Relaxed crystal structures

KBaSb (Pnma), relaxed in r2SCAN:
{"group": "Pnma", "cell": {"a": 8.841, "b": 5.226, "c": 10.695}, "sites": [["Ba", "4c", 0.0466, 0.25, 0.6733], ["K", "4c", 0.1327, 0.25, 0.0592], ["Sb", "4c", 0.7306, 0.25, 0.1264]]}

K2Ba5Sb4 (P-42m), relaxed in r2SCAN:
{"group": "P-42m", "cell": {"a": 8.239, "c": 8.203}, "sites": [["Ba", "2e", 0.5, 0, 0], ["Ba", "1c", 0, 0, 0.5], ["Ba", "1b", 0.5, 0.5, 0.5], ["Ba", "1d", 0.5, 0.5, 0], ["K", "2f", 0.5, 0, 0.5], ["Sb", "4n", 0.2571, 0.2571, 0.249]]}

K3Ba3Bi2Sb (Imm2), relaxed in r2SCAN:
{"group": "Imm2", "cell": {"a": 5.89, "b": 17.671, "c": 8.331}, "sites": [["Sb", "2a", 0, 0, 0], ["Bi", "4d", 0, 0.3337, 0], ["Ba", "2b", 0, 0.5, 0.2545], ["Ba", "4d", 0, 0.1651, 0.2477], ["K", "2b", 0, 0.5, 0.7481], ["K", "4d", 0, 0.1657, 0.751]]}

K3Ba3Bi2Sb (P-62m), relaxed in r2SCAN:
{"group": "P-62m", "cell": {"a": 9.121, "c": 5.286}, "sites": [["Ba", "3g", 0.5931, 0, 0.5], ["K", "3f", 0.2447, 0, 0], ["Bi", "2c", "1/3", "2/3", 0], ["Sb", "1b", 0, 0, 0.5]]}

K3Ra2BaSb3 (Imm2), relaxed in r2SCAN:
{"group": "Imm2", "cell": {"a": 5.902, "b": 17.711, "c": 8.347}, "sites": [["Ba", "2a", 0, 0, 0], ["Ra", "4d", 0, 0.3338, -0.002], ["Sb", "2b", 0, 0.5, 0.2553], ["Sb", "4d", 0, 0.1645, 0.2451], ["K", "2a", 0, 0, 0.5017], ["K", "4d", 0, 0.3333, 0.4971]]}
